Relaxed crystal structures

In2AlAsSe3 (Cm), relaxed in r2SCAN+rVV10:
{"group": "Cm", "cell": {"a": 13.566, "b": 4.05, "c": 7.021, "beta": 99.1}, "sites": [["In", "2a", 0, 0, 0], ["In", "2a", 0.2593, 0, 0.727], ["Al", "2a", 0.4927, 0, 0.4939], ["As", "2a", 0.0625, 0, 0.6678], ["Se", "2a", 0.3204, 0, 0.4061], ["Se", "2a", 0.5778, 0, 0.211], ["Se", "2a", 0.8061, 0, 0.9679]]}

GaSiSe (R-3m), relaxed in r2SCAN+rVV10:
{"group": "R-3m", "cell": {"a": 3.801, "c": 33.32}, "sites": [["Ga", "6c", 0, 0, 0.2503], ["Si", "6c", 0, 0, 0.1785], ["Se", "6c", 0, 0, 0.3825]]}

SiSe (C2/m), relaxed in r2SCAN+rVV10:
{"group": "C2/m", "cell": {"a": 8.407, "b": 3.979, "c": 6.709, "beta": 110.89}, "sites": [["Si", "4i", 0.1737, 0, -0.0002], ["Se", "4i", 0.0811, 0, 0.2847]]}

Ge2Se3 (R-3m), relaxed in r2SCAN+rVV10:
{"group": "R-3m", "cell": {"a": 3.715, "c": 27.766}, "sites": [["Ge", "6c", 0, 0, 0.3951], ["Se", "3a", 0, 0, 0], ["Se", "6c", 0, 0, 0.2208]]}

Ge2Se3 (P21/c), relaxed in r2SCAN+rVV10:
{"group": "P2_1/c", "cell": {"a": 7.322, "b": 10.121, "c": 7.253, "beta": 105.05}, "sites": [["Ge", "4e", 0.3218, 0.2959, 0.025], ["Ge", "4e", 0.1143, 0.6045, 0.212], ["Se", "4e", 0.5176, 0.3056, 0.3464], ["Se", "4e", 0.2149, 0.5066, 0.8996], ["Se", "4e", 0.0314, 0.1862, -0.0335]]}

GaSe (R3m), relaxed in r2SCAN+rVV10:
{"group": "R3m", "cell": {"a": 3.755, "c": 24.09}, "sites": [["Ga", "3a", 0, 0, 0.051], ["Ga", "3a", 0, 0, 0.9501], ["Se", "3a", 0, 0, 0.7657], ["Se", "3a", 0, 0, 0.5687]]}

Si2Se (P2/c), relaxed in r2SCAN+rVV10:
{"group": "P2/n", "cell": {"a": 3.854, "b": 7.329, "c": 4.863, "beta": 103.77}, "sites": [["Si", "4g", 0.9593, 0.1413, 0.1068], ["Se", "2e", 0.75, 0.3502, 0.75]]}

Ge2Se3 (R-3m), relaxed in r2SCAN:
{"group": "R-3m", "cell": {"a": 3.724, "c": 28.666}, "sites": [["Ge", "6c", 0, 0, 0.3937], ["Se", "3a", 0, 0, 0], ["Se", "6c", 0, 0, 0.2238]]}

Ge2Se3 (P21/c), relaxed in r2SCAN:
{"group": "P2_1/c", "cell": {"a": 7.467, "b": 10.356, "c": 7.28, "beta": 104.65}, "sites": [["Ge", "4e", 0.3137, 0.2956, 0.0206], ["Ge", "4e", 0.1095, 0.6033, 0.2106], ["Se", "4e", 0.5069, 0.2996, 0.3391], ["Se", "4e", 0.2125, 0.5035, 0.9003], ["Se", "4e", 0.0279, 0.19, 0.9643]]}
